Relaxed crystal structures

LiB3O5 (P21), relaxed in PBE:
{"group": "P2_1", "cell": {"a": 4.383, "b": 4.344, "c": 7.315, "beta": 105.42}, "sites": [["B", "2a", 0.3378, -0.0307, 0.011], ["B", "2a", 0.9113, 0.0059, 0.1864], ["B", "2a", 0.5322, 0, 0.404], ["Li", "2a", 0.1185, 0.9882, 0.6149], ["O", "2a", 0.3407, 0.3282, 0.9665], ["O", "2a", 0.7489, 0.4267, 0.8026], ["O", "2a", 0.8715, 0.3305, 0.1453], ["O", "2a", 0.5164, 0.3225, 0.4428], ["O", "2a", 0.1634, 0.4263, 0.6361]]}
